Relaxed structures from a DFT study of the aqueous equilibrium [Hf(HPO4)(OH)2(H2O)3] ⇌ [Hf(HPO4)(OH)3(H2O)2]⁻ + H⁺; ligand, in any protonation state: phosphate

They can include metastable forms and fragments. Learned potentials proposed many of the starting structures.

A dissolved species (9 H, 1 Hf, 9 O and 1 P atoms, singlet), relaxed in B3LYP-D4 in a continuum of water:
20
pbc="F F F"
Hf -1.153 0.222 -0.164
O 0.718 -0.063 -1.193
P 2.138 0.471 -1
O 3.11 0.292 -2.102
O 2.024 1.997 -0.591
O 2.599 -0.311 0.341
O -2.646 -0.028 1.133
O -0.39 2.045 0.371
O -2.206 0.754 -1.769
O -1.325 -2.006 -0.677
O 0.124 -0.658 1.597
H -0.111 -1.544 1.914
H -1.777 -2.593 -0.049
H -0.536 2.422 1.251
H -2.665 -0.379 2.033
H -3.087 0.462 -2.039
H 1.127 2.174 -0.142
H -0.524 -2.475 -0.964
H 1.085 -0.68 1.396
H 3.496 -0.102 0.654

A dissolved species (11 H, 1 Hf, 10 O and 1 P atoms, singlet), relaxed in B3LYP-D4 in a continuum of water:
23
pbc="F F F"
Hf 0.048 0.461 0.293
O 0.762 -1.652 0.703
P 1.112 -2.003 -0.758
O 0.705 -0.678 -1.468
O 2.488 -2.499 -1.054
O 0.034 -3.136 -1.176
O -1.47 0.931 -1.479
O -1.046 2.006 1.075
O -0.273 -0.058 2.543
O 0.915 2.16 -1.069
O 1.892 1.003 0.987
O -1.859 -0.876 0.408
H -1.3 2.748 0.511
H -0.177 0.696 3.147
H 2.253 0.498 1.728
H -1.972 -1.397 1.219
H 0.909 1.991 -2.026
H -1.178 0.547 -2.323
H 0.342 -3.713 -1.893
H -1.676 1.861 -1.663
H 1.85 2.268 -0.821
H -2.7 -0.414 0.258
H 0.339 -0.744 2.858

A dissolved species (9 H, 1 Hf, 9 O and 1 P atoms, singlet), relaxed in B3LYP-D4 in a continuum of water:
20
pbc="F F F"
Hf -1.081 -0.037 -0.583
O -0.075 -0.356 1.284
P 0.954 0.431 2.108
O 0.586 1.958 1.97
O 1.146 0.006 3.514
O 2.343 0.358 1.273
O -0.878 1.96 -0.153
O -1.494 -0.015 -2.529
O -0.625 -2.275 -0.769
O -2.931 -0.365 0.087
O 1.147 0.113 -1.307
H 0.013 2.12 1.137
H 2.885 -0.422 1.481
H -0.65 2.597 -0.846
H -0.968 -0.005 -3.338
H -0.478 -2.642 -1.657
H 0.063 -2.655 -0.197
H -3.217 -0.355 1.011
H 1.798 0.161 -0.575
H 1.463 -0.576 -1.911

A dissolved species (9 H, 1 Hf, 9 O and 1 P atoms, singlet), relaxed in B3LYP-D4 in a continuum of water:
20
pbc="F F F"
Hf 0.36 0.726 0.862
O 0.622 -1.183 0.083
P 0.657 -1.865 -1.327
O 1.356 -0.928 -2.296
O 1.113 -3.286 -1.259
O -0.914 -1.823 -1.808
O -1.568 0.482 -0.413
O -0.921 -0.214 2.442
O -0.332 2.566 1.122
O 1.946 0.85 2.051
O 1.383 1.264 -1.002
H 2.607 0.166 2.225
H -1.553 -0.28 -1.038
H 1.092 2.045 -1.498
H -1.019 3.124 0.738
H -1.279 -1.104 2.279
H -1.441 -2.556 -1.446
H 1.429 0.459 -1.647
H -1.9 1.25 -0.904
H -1.64 0.308 2.837

A dissolved species (9 H, 1 Hf, 9 O and 1 P atoms, singlet), relaxed in B3LYP-D4 in a continuum of water:
20
pbc="F F F"
Hf -0.058 -0.388 -0.243
O -0.545 1.419 0.918
P -1.507 2.076 -0.112
O -1.398 1.021 -1.25
O -3.003 2.02 0.486
O -1.258 3.497 -0.47
O 1.423 -2.168 -0.221
O -0.004 -1.131 -2.134
O -1.498 -1.527 0.54
O 1.058 -0.481 1.789
O 1.801 0.834 -0.802
H 1.409 -2.789 0.527
H 1.344 -2.704 -1.027
H -0.464 -0.622 -2.815
H -1.721 -1.568 1.48
H -3.288 1.126 0.742
H 0.955 0.35 2.283
H 1.999 -0.717 1.84
H 2.307 1.299 -0.116
H 2.45 0.452 -1.415

A dissolved species (11 H, 1 Hf, 10 O and 1 P atoms, singlet), relaxed in B3LYP-D4 in a continuum of water:
23
pbc="F F F"
Hf -0.792 0.254 0.003
O 0.581 -1.29 -0.211
P 2.146 -1.383 -0.181
O 2.722 -0.583 -1.326
O 2.501 -2.924 -0.499
O 2.629 -1.017 1.207
O -1.108 2.491 0.481
O -1.932 -0.033 1.643
O 0.85 1.307 -1.265
O 0.797 0.857 1.577
O -1.805 0.819 -1.658
O -2.136 -1.584 -0.453
H 2.282 -3.531 0.228
H -1.813 2.9 -0.047
H -1.288 2.727 1.406
H -1.767 0.488 2.442
H 0.519 1.59 -2.132
H 1.629 0.697 -1.436
H 1.567 0.209 1.591
H 1.188 1.741 1.497
H -2.734 0.566 -1.763
H -1.959 -2.006 -1.311
H -2.076 -2.296 0.206

A dissolved species (7 H, 1 Hf, 8 O and 1 P atoms, singlet), relaxed in B3LYP-D4 in a continuum of water:
17
pbc="F F F"
Hf 0.349 0.623 -0.363
O -2.197 -2.271 -0.381
P -1.001 -1.684 -1.282
O -1.278 -0.157 -1.506
O 0.273 -1.567 -0.394
O -0.924 -2.538 -2.493
O 1.676 0.964 -1.79
O -0.404 2.437 -0.125
O -0.718 0.223 1.634
O 2.083 0.489 1.048
H -2.339 -1.786 0.451
H 2.084 1.783 -2.101
H -1.202 2.803 0.277
H -0.536 -0.587 2.138
H -0.841 0.938 2.28
H 2.005 0.04 1.907
H 2.969 0.292 0.7

A dissolved species (9 H, 1 Hf, 9 O and 1 P atoms, singlet), relaxed in B3LYP-D4 in a continuum of water:
20
pbc="F F F"
Hf 0.274 0.223 0.447
O -0.909 -1.404 1.315
P -2.284 -1.043 0.682
O -1.857 0.228 -0.108
O -2.664 -2.192 -0.383
O -3.45 -0.923 1.595
O 2.269 1.219 -0.161
O 0.058 1.506 1.957
O 1.762 -0.978 1.128
O 0.483 -0.974 -1.521
O -0.114 1.938 -1.054
H 2.362 2.184 -0.107
H 0.608 1.543 2.751
H 0.484 2.111 -1.799
H 1.496 -1.827 1.507
H 0.093 -0.629 -2.341
H -1.968 -2.359 -1.042
H -1.012 1.889 -1.423
H 3.024 0.84 0.32
H 1.345 -1.352 -1.761

A dissolved species with 12 outer waters (33 H, 1 Hf, 21 O and 1 P atoms, singlet), relaxed in B3LYP-D4 in a continuum of water:
56
pbc="F F F"
Hf 0.218 -0.69 0.889
O -0.817 -2.095 2.26
P -2.249 -1.937 1.682
O -1.907 -0.988 0.489
O -2.75 -3.333 1.119
O -3.305 -1.407 2.599
O 2.093 0.39 0.162
O 0.159 0.695 2.35
O 1.799 -1.899 1.528
O 0.446 -1.952 -1.007
O -0.345 0.877 -0.603
H 1.986 1.385 0.188
H 0.993 1.109 2.662
H 0.113 0.987 -1.471
H 1.518 -2.654 2.064
H 0.028 -1.674 -1.869
H -2.091 -3.771 0.494
H -1.253 1.267 -0.645
H 2.892 0.197 0.702
H 1.381 -2.244 -1.173
O -2.839 1.919 -0.532
H -3.313 1.656 0.299
H -3.097 2.834 -0.718
O 2.633 1.977 2.993
H 3.195 1.206 2.766
H 2.596 2.494 2.169
O 2.989 -2.769 -0.752
H 2.723 -2.48 0.159
H 3.666 -2.135 -1.031
O 0.871 0.973 -3.042
H 0.271 0.236 -3.313
H 1.745 0.564 -2.945
O -3.102 -0.585 -1.898
H -3.192 0.38 -1.778
H -2.734 -0.853 -1.02
O -0.833 -1.133 -3.225
H -1.725 -0.917 -2.831
H -0.992 -1.757 -3.949
O 3.888 -0.386 2.132
H 4.752 -0.794 1.973
H 3.207 -1.108 2.05
O -0.732 3.155 1.586
H -1.401 3.022 0.895
H -0.523 2.235 1.893
O 1.218 3.667 -2.311
H 1.055 2.774 -2.68
H 1.913 4.049 -2.869
O -0.927 -4.353 -0.486
H -1.285 -4.668 -1.331
H -0.414 -3.543 -0.71
O -4.049 1.137 1.797
H -5.017 1.132 1.747
H -3.804 0.224 2.092
O 1.786 3.06 0.328
H 1.67 3.345 -0.61
H 0.895 3.182 0.732

A dissolved species with 12 outer waters (33 H, 1 Hf, 21 O and 1 P atoms, singlet), relaxed in B3LYP-D4 in a continuum of water:
56
pbc="F F F"
Hf 0.001 0.11 -0.1
O -0.952 -1.737 0.614
P -2.22 -1.718 -0.29
O -1.892 -0.416 -1.088
O -2.164 -2.969 -1.26
O -3.536 -1.704 0.415
O 1.628 1.74 -0.181
O -0.555 0.946 1.7
O 1.665 -0.91 0.546
O 0.759 -0.405 -2.156
O -0.87 2.004 -0.992
H 1.484 2.424 0.529
H -0.193 0.466 2.467
H -0.394 2.84 -0.877
H 1.681 -1.883 0.439
H 0.111 -0.245 -2.895
H -1.226 -3.137 -1.61
H -1.841 2.187 -0.801
H 2.555 1.39 -0.099
H 1.676 -0.168 -2.476
O -3.304 0.765 1.793
H -2.314 0.815 1.831
H -3.49 -0.115 1.392
O 3.921 0.317 -0.198
H 3.891 0.251 -1.174
H 3.206 -0.306 0.104
O -3.411 2.388 -0.404
H -3.615 3.295 -0.132
H -3.477 1.844 0.424
O 1.63 -3.767 0.357
H 2.42 -4.312 0.486
H 1.125 -3.8 1.208
O 0.022 -3.362 2.55
H -0.479 -2.83 1.885
H 0.526 -2.67 3.027
O -4.379 0.935 4.329
H -4.228 1.847 4.616
H -3.988 0.89 3.423
O 1.285 -0.907 3.273
H 1.557 -0.867 2.321
H 2.083 -0.701 3.782
O 2.113 2.882 -2.717
H 2.692 3.653 -2.612
H 1.862 2.624 -1.804
O 3.178 0.389 -2.937
H 3.515 0.105 -3.8
H 2.937 1.345 -3.028
O -1.378 -0.18 -3.745
H -1.59 0.707 -4.073
H -1.803 -0.236 -2.856
O 0.324 -3.266 -2.033
H 0.572 -2.326 -2.151
H 0.794 -3.533 -1.209
O 0.709 3.341 1.745
H 0.151 2.531 1.886
H 1.228 3.442 2.557

A dissolved species with 12 outer waters (33 H, 1 Hf, 21 O and 1 P atoms, singlet), relaxed in B3LYP-D4 in a continuum of water:
56
pbc="F F F"
Hf -1.005 0.679 -0.477
O 0.004 0.387 1.424
P 1.159 1.112 2.136
O 1.065 2.633 1.789
O 1.204 0.86 3.613
O 2.519 0.652 1.434
O -0.292 2.623 -0.3
O -1.521 0.845 -2.409
O -1.183 -1.557 -0.496
O -2.82 0.857 0.35
O 1.076 0.138 -1.259
H 0.501 2.754 0.893
H 2.753 -0.323 1.56
H 0.289 2.921 -1.034
H -0.891 1.085 -3.125
H -1.126 -2.045 -1.36
H -0.647 -2.046 0.183
H -2.979 0.861 1.324
H 1.79 -0.06 -0.634
H 1.184 -0.44 -2.063
O 1.096 -1.248 -3.528
H 0.298 -1.825 -3.431
H 1.827 -1.832 -3.781
O -4.591 -0.906 -0.779
H -3.984 -0.247 -0.35
H -5.456 -0.47 -0.803
O -1.175 -0.111 4.574
H -0.312 0.261 4.268
H -1.25 0.157 5.502
O -3.311 -1 -3.271
H -2.687 -0.262 -3.044
H -3.859 -1.066 -2.455
O 0.507 1.443 -4.258
H 0.99 2.002 -3.609
H 0.847 0.535 -4.124
O 0.168 -2.425 1.659
H 1.142 -2.482 1.582
H 0.03 -1.479 1.872
O 2.493 -1.396 4.488
H 1.822 -1.986 4.862
H 2 -0.576 4.236
O -1.2 -2.623 -2.962
H -2.051 -2.146 -3.178
H -1.362 -3.567 -3.112
O 2.96 -1.898 1.881
H 2.901 -1.86 2.873
H 3.82 -2.291 1.668
O -3.243 0.912 3.074
H -4.023 0.393 3.323
H -2.504 0.537 3.615
O 3.629 2.229 -0.658
H 3.265 1.663 0.055
H 4.28 1.672 -1.11
O 1.618 3.129 -2.299
H 2.375 2.806 -1.749
H 1.863 4.024 -2.579

A dissolved species with 12 outer waters (33 H, 1 Hf, 21 O and 1 P atoms, singlet), relaxed in B3LYP-D4 in a continuum of water:
56
pbc="F F F"
Hf -0.693 0.945 -0.086
O 0.248 0.654 1.794
P 1.201 1.458 2.687
O 0.815 2.978 2.532
O 1.216 1.009 4.112
O 2.648 1.376 2.02
O -0.684 2.938 0.461
O -1.124 1.239 -2.037
O 0 -1.164 -0.392
O -2.505 0.327 0.536
O 1.488 1.342 -0.728
H 0.214 3.104 1.694
H 3.005 0.428 1.968
H -0.431 3.559 -0.26
H -0.62 1.864 -2.594
H -0.529 -1.79 -0.957
H 0.344 -1.664 0.396
H -2.593 -0.1 1.422
H 2.178 1.288 -0.042
H 1.823 0.913 -1.56
O 0.623 2.726 -3.808
H 1.305 2.054 -3.607
H 0.121 2.328 -4.557
O 3.453 -1.107 1.838
H 2.613 -1.629 1.782
H 3.909 -1.265 0.997
O 2.07 0.344 -3.13
H 1.3 -0.219 -3.39
H 2.871 -0.144 -3.374
O -2.652 -0.867 3.048
H -1.758 -1.086 3.409
H -3.129 -1.71 3.036
O -0.379 -0.729 -3.726
H -0.708 -1.582 -3.378
H -0.727 -0.066 -3.07
O -0.128 -1.426 4.022
H 0.351 -0.578 4.178
H -0.068 -1.946 4.857
O -1.521 -2.66 -2.02
H -1.599 -3.614 -1.872
H -2.4 -2.264 -1.771
O 1.026 -2.391 1.775
H 0.586 -2.104 2.621
H 1.034 -3.36 1.792
O 0.058 4.549 -1.74
H 0.885 5.028 -1.578
H 0.262 3.94 -2.484
O -3.714 -1.28 -1.274
H -4.424 -1.76 -0.823
H -3.315 -0.686 -0.58
O 0.014 -2.901 6.356
H 0.615 -3.66 6.288
H -0.84 -3.29 6.602
O -0.77 1.215 -5.699
H -0.284 1.038 -6.518
H -0.678 0.395 -5.165

A dissolved species with 12 outer waters (35 H, 1 Hf, 22 O and 1 P atoms, singlet), relaxed in B3LYP-D4 in a continuum of water:
59
pbc="F F F"
Hf 0.37 -0.087 -0.103
O -0.199 -1.282 1.709
P -0.935 -0.158 2.489
O -0.597 1.042 1.56
O -0.266 0.042 3.904
O -2.41 -0.381 2.688
O 1.371 -2.124 -0.443
O 0.949 -0.042 -2.122
O 2.243 0.106 0.803
O -1.255 -1.544 -0.785
O -1.351 1.21 -0.984
O 1.021 2.174 -0.355
H 0.748 0.175 3.834
H 2.216 -2.291 0.038
H 0.864 -2.981 -0.441
H 1.322 -0.889 -2.407
H 2.675 0.957 0.64
H -1.773 -1.384 -1.617
H -1.907 -1.885 -0.124
H -1.477 1.141 -1.958
H -2.225 1.07 -0.532
H 0.194 2.667 -0.484
H 1.548 2.338 -1.177
O 2.374 3.129 3.736
H 1.515 3.327 3.282
H 3.056 3.514 3.166
O 2.166 2.19 -2.816
H 3.121 2.13 -2.969
H 1.834 1.255 -2.686
O -3.125 -2.446 1.035
H -4.05 -2.392 0.755
H -2.999 -1.723 1.698
O 0.219 3.201 -4.498
H 0.518 3.242 -5.419
H 1.012 2.92 -3.982
O -3.614 0.886 0.461
H -4.236 0.242 0.089
H -3.265 0.455 1.276
O -1.034 0.844 -3.702
H -0.725 1.69 -4.1
H -0.231 0.47 -3.249
O 0.172 -4.532 -0.347
H -0.548 -4.625 -0.989
H -0.278 -4.405 0.529
O -0.07 3.499 2.568
H -0.059 4.118 1.823
H -0.282 2.619 2.166
O -0.926 -3.889 2.052
H -0.566 -2.968 2.011
H -1.859 -3.743 1.806
O 2.268 0.391 3.543
H 2.292 0.232 2.565
H 2.385 1.369 3.633
O -2.741 -1.162 -3.012
H -2.694 -1.915 -3.62
H -2.244 -0.438 -3.457
O 3.687 -2.105 1.031
H 4.482 -2.077 0.478
H 3.317 -1.18 1.012

A dissolved species with 12 outer waters (35 H, 1 Hf, 22 O and 1 P atoms, singlet), relaxed in B3LYP-D4 in a continuum of water:
59
pbc="F F F"
Hf 0.252 -0.375 -0.436
O -1.026 -1.339 1.045
P -1.883 -0.118 1.466
O -1.177 0.995 0.652
O -1.72 0.141 3.014
O -3.355 -0.261 1.162
O 1.574 -2.068 0.345
O 1.48 -0.618 -2.117
O 1.625 0.45 0.901
O -0.634 -2.399 -1.377
O -1.446 0.068 -1.91
O 0.604 1.807 -1.223
H -0.735 0.227 3.282
H 2.532 -1.851 0.327
H 1.462 -3.005 0.041
H 1.824 -1.519 -2.209
H 1.649 1.416 0.846
H -0.572 -2.398 -2.346
H -1.611 -2.438 -1.168
H -1.172 -0.141 -2.84
H -1.735 1.014 -1.916
H -0.234 2.299 -1.383
H 1.099 1.834 -2.057
O 6.146 -0.319 2.16
H 5.371 -0.409 1.552
H 6.23 0.634 2.311
O 4.005 -0.675 0.478
H 3.208 -0.141 0.748
H 4.185 -0.335 -0.428
O -4.949 -1.967 2.609
H -4.624 -2.855 2.398
H -4.358 -1.363 2.1
O -2.007 2.71 -1.689
H -2.324 3.17 -2.48
H -2.801 2.575 -1.107
O -3.265 -2.439 -0.723
H -3.396 -1.673 -0.121
H -3.855 -2.272 -1.474
O -0.527 3.457 1.549
H -0.771 2.556 1.215
H 0.028 3.835 0.851
O 0.815 3.102 3.902
H 0.368 3.292 3.037
H 1.686 3.521 3.836
O 0.888 -4.541 -0.506
H 1.42 -4.92 -1.222
H 0.198 -4.004 -0.954
O -4.135 2.096 -0.096
H -4.949 1.944 -0.599
H -3.926 1.228 0.328
O -0.197 -0.556 -4.228
H -0.041 0.193 -4.823
H 0.551 -0.538 -3.573
O 0.811 0.38 3.518
H 1.155 0.322 2.588
H 0.896 1.34 3.74
O 3.931 0.546 -2.044
H 4.415 0.217 -2.816
H 3.015 0.171 -2.134

A dissolved species (8 H, 1 Hf, 9 O and 1 P atoms, charge -1, singlet), relaxed in B3LYP-D4 in a continuum of water:
19
pbc="F F F"
Hf 1.248 0.181 0.151
O -0.394 -0.888 0.931
P -1.899 -1.001 0.528
O -2.021 -1.626 -0.844
O -2.565 0.35 0.711
O -2.557 -2.07 1.546
O -0.426 1.787 0.116
O 2.181 1.508 -1.056
O 2.542 -1.358 -0.033
O 1.891 0.795 1.957
O 0.229 -0.586 -1.803
H -2.626 -1.744 2.458
H -1.331 1.403 0.33
H -0.527 2.324 -0.685
H 1.786 2.281 -1.481
H 2.572 -1.939 -0.805
H 2.466 1.555 2.117
H -0.655 -1.025 -1.621
H 0.085 0.054 -2.517

A dissolved species (6 H, 1 Hf, 8 O and 1 P atoms, charge -1, singlet), relaxed in B3LYP-D4 in a continuum of water:
16
pbc="F F F"
Hf 0.413 0.716 -0.576
O -1.669 0.057 -0.144
P -1.469 -1.432 -0.541
O -0.012 -1.371 -1.094
O -2.5 -2.06 -1.411
O -1.424 -2.293 0.825
O 2.425 0.565 -0.633
O 0.673 -0.388 1.558
O 0.076 2.366 0.528
O 0.178 1.462 -2.423
H -0.763 -1.915 1.439
H 2.982 0.11 0.012
H 1.534 -0.821 1.685
H 0.559 0.196 2.326
H -0.693 2.541 1.085
H -0.309 2.27 -2.635

A dissolved species (8 H, 1 Hf, 9 O and 1 P atoms, charge -1, singlet), relaxed in B3LYP-D4 in a continuum of water:
19
pbc="F F F"
Hf 0.6 -1.007 0.621
O 0.565 1.129 0.201
P -0.262 1.923 -0.821
O -1.719 1.975 -0.467
O 0.027 1.306 -2.234
O 0.356 3.388 -0.985
O 2.602 -1.295 0.658
O 0.473 -1.022 -1.524
O 0.012 -2.936 0.805
O 0.462 -0.534 2.606
O -1.742 -0.608 0.474
H 0.221 0.262 -2.082
H 0.053 4.024 -0.316
H 3.085 -1.529 -0.147
H -0.014 -1.736 -1.958
H -0.894 -3.254 0.704
H 0.347 0.36 2.954
H -2.223 -0.772 1.3
H -1.95 0.326 0.21

A dissolved species (8 H, 1 Hf, 9 O and 1 P atoms, charge -1, singlet), relaxed in B3LYP-D4 in a continuum of water:
19
pbc="F F F"
Hf -0.424 0.302 -0.04
O 0.78 1.405 1.366
P 1.158 0.189 2.318
O 0.045 -0.801 1.766
O 2.529 -0.352 1.898
O 1.014 0.506 3.782
O 1.637 -0.657 -0.607
O -1.003 -0.148 -2.237
O 0.046 1.948 -1.173
O -1.16 -1.897 -0.259
O -2.276 0.831 0.523
H 0.618 2.595 -0.738
H -0.937 -2.423 -1.044
H 2.146 -0.167 -1.272
H -2.735 1.614 0.19
H -0.982 0.668 -2.765
H 2.177 -0.625 0.244
H -1.829 -0.608 -2.46
H -0.805 -2.38 0.507

A dissolved species (8 H, 1 Hf, 9 O and 1 P atoms, charge -1, singlet), relaxed in B3LYP-D4 in a continuum of water:
19
pbc="F F F"
Hf 1.091 0.416 -0.149
O -2.103 -1.72 2.453
P -1.724 -1.045 1.034
O -2.643 0.133 0.773
O -1.781 -2.174 0.027
O -0.257 -0.529 1.175
O -0.875 1.591 -0.561
O 1.672 1.083 -1.982
O 2.628 -0.787 0.333
O 1.6 2.002 0.986
O 0.177 -1.241 -1.509
H -2.22 -1.073 3.168
H -1.668 1.164 -0.113
H -1.119 1.742 -1.487
H 2.076 1.958 -2.064
H 3.462 -0.841 -0.152
H 2.394 2.02 1.537
H -0.593 -1.713 -1.071
H -0.115 -0.984 -2.397

A dissolved species (6 H, 1 Hf, 8 O and 1 P atoms, charge -1, singlet), relaxed in B3LYP-D4 in a continuum of water:
16
pbc="F F F"
Hf 0.596 -0.179 0.677
O -1.214 -1.248 0.075
P -2.146 -0.012 -0.118
O -1.214 1.116 0.4
O -3.516 -0.1 0.457
O -2.323 0.2 -1.71
O 1.928 -1.598 0.105
O 0.616 0.21 -1.698
O 0.41 -0.636 2.616
O 1.715 1.486 0.804
H -1.448 0.264 -2.142
H 2.222 -2.278 0.728
H 1.026 1.047 -1.971
H 1.051 -0.48 -2.224
H 0.869 -0.19 3.341
H 1.428 2.397 0.66

A dissolved species (8 H, 1 Hf, 9 O and 1 P atoms, charge -1, singlet), relaxed in B3LYP-D4 in a continuum of water:
19
pbc="F F F"
Hf -0.184 -0.674 0.209
O 1.123 -0.092 -1.341
P 1.616 1.333 -1.698
O 2.368 1.862 -0.402
O 2.484 1.458 -2.894
O 0.304 2.215 -1.862
O -1.513 -0.8 2.064
O -1.364 1.023 -0.284
O 1.047 0.583 1.385
O -1.516 -1.762 -0.917
O 0.737 -2.37 0.855
H -2.357 -0.32 2.036
H -2.239 0.893 -0.677
H 0.471 -3.285 0.695
H -1.488 -2.728 -0.937
H 0.753 1.04 2.186
H 1.921 1.456 0.432
H -0.451 1.852 -1.267
H -1.712 -1.683 2.418

A dissolved species (6 H, 1 Hf, 8 O and 1 P atoms, charge -1, singlet), relaxed in B3LYP-D4 in a continuum of water:
16
pbc="F F F"
Hf -0.255 0.139 -1.065
O 1.704 0.202 2.037
P 0.214 0.754 2.214
O -0.211 1.254 0.824
O 0.16 1.703 3.354
O -0.709 -0.514 2.519
O -1.493 -1.058 0.063
O -0.229 -0.997 -2.668
O 1.738 -0.079 -0.589
O -0.957 1.852 -1.881
H 1.886 0.004 1.064
H -1.081 -0.884 1.657
H -1.746 -1.936 -0.257
H -0.159 -1.641 -3.377
H 2.281 -0.723 -1.067
H -1.144 1.923 -2.828

A dissolved species with 12 outer waters (32 H, 1 Hf, 21 O and 1 P atoms, charge -1, singlet), relaxed in B3LYP-D4 in a continuum of water:
55
pbc="F F F"
Hf 1.141 0.329 0.067
O -0.377 -0.993 0.604
P -1.755 -1.439 0.034
O -1.568 -2.15 -1.296
O -2.671 -0.22 -0.039
O -2.33 -2.495 1.074
O -0.71 1.594 -0.387
O 2.11 1.825 -0.992
O 2.682 -0.927 0.326
O 1.219 1.195 1.927
O 0.768 -0.671 -1.948
H -2.285 -2.145 2.026
H -1.564 1.09 -0.365
H -0.669 2.163 -1.19
H 2.852 1.566 -1.559
H 2.728 -1.844 -0.035
H 2.012 1.741 2.084
H 0.038 -1.327 -1.879
H 0.537 -0.117 -2.753
O 0.216 3.001 -2.509
H 1.031 2.714 -2.014
H 0.263 3.964 -2.595
O 3.718 2.716 1.264
H 4.186 1.859 1.394
H 3.2 2.567 0.445
O 2.704 -3.476 -0.722
H 3.024 -4.14 -0.093
H 1.778 -3.755 -0.94
O -2.4 -0.715 -3.55
H -3.121 -0.173 -3.157
H -2.097 -1.264 -2.788
O -0.928 2.549 2.9
H -0.981 3.384 2.413
H -0.138 2.082 2.52
O 0.148 -4.249 -1.339
H -0.499 -3.497 -1.335
H 0.103 -4.617 -2.234
O -0.101 0.701 -4.037
H -1.002 0.307 -3.915
H -0.132 1.6 -3.646
O -2.167 -1.401 3.459
H -2.577 -0.537 3.202
H -1.216 -1.174 3.602
O -3.144 0.953 2.415
H -2.372 1.55 2.558
H -3.014 0.588 1.508
O -4.31 0.614 -2.003
H -4.25 1.581 -1.994
H -3.744 0.315 -1.244
O 0.494 -0.67 3.823
H 0.783 0.021 3.174
H 0.632 -0.27 4.694
O 4.84 0.156 1.515
H 4.064 -0.31 1.098
H 4.853 -0.15 2.434

A dissolved species with 12 outer waters (32 H, 1 Hf, 21 O and 1 P atoms, charge -1, singlet), relaxed in B3LYP-D4 in a continuum of water:
55
pbc="F F F"
Hf 0.967 0.832 0.124
O -0.626 0.17 1.307
P -2.137 -0.087 1.015
O -2.237 -1.263 0.043
O -2.788 1.187 0.507
O -2.832 -0.445 2.394
O -0.549 2.472 -0.258
O 1.976 1.676 -1.476
O 2.072 -0.878 0.315
O 1.91 1.899 1.552
O -0.238 -0.278 -1.511
H -2.478 -1.269 2.866
H -1.478 2.166 -0.069
H -0.51 2.891 -1.15
H 2.56 1.075 -1.969
H 1.653 -1.714 0.055
H 2.491 2.623 1.249
H -1.014 -0.75 -1.109
H -0.617 0.252 -2.28
O 2.337 -1.506 2.957
H 2.338 -1.226 2.006
H 3.212 -1.892 3.108
O -1.976 -2.559 3.661
H -1.826 -2.344 4.594
H -1.091 -2.868 3.315
O -1.369 1.104 -3.449
H -0.893 1.959 -3.369
H -2.238 1.245 -2.996
O -0.493 -3.403 0.024
H 0.109 -3.23 -0.728
H -1.118 -2.639 0.037
O 0.232 3.245 -2.748
H 1.017 2.733 -2.407
H 0.554 4.117 -3.016
O 3.533 -0.937 -2.043
H 3.17 -0.893 -1.128
H 4.484 -1.085 -1.935
O -3.705 1.3 -2.033
H -3.407 1.252 -1.086
H -4.191 2.135 -2.103
O 3.352 3.725 -0.226
H 2.942 3.007 -0.768
H 4.306 3.563 -0.277
O 0.343 -3.425 2.632
H 1.063 -2.765 2.767
H 0.146 -3.411 1.663
O 1.09 -2.612 -2.275
H 0.635 -1.753 -2.13
H 2.033 -2.365 -2.264
O -4.558 -2.074 -1.092
H -3.719 -1.775 -0.657
H -4.733 -2.945 -0.709
O 0.373 2.529 3.729
H 0.971 2.915 4.385
H 0.954 2.319 2.954
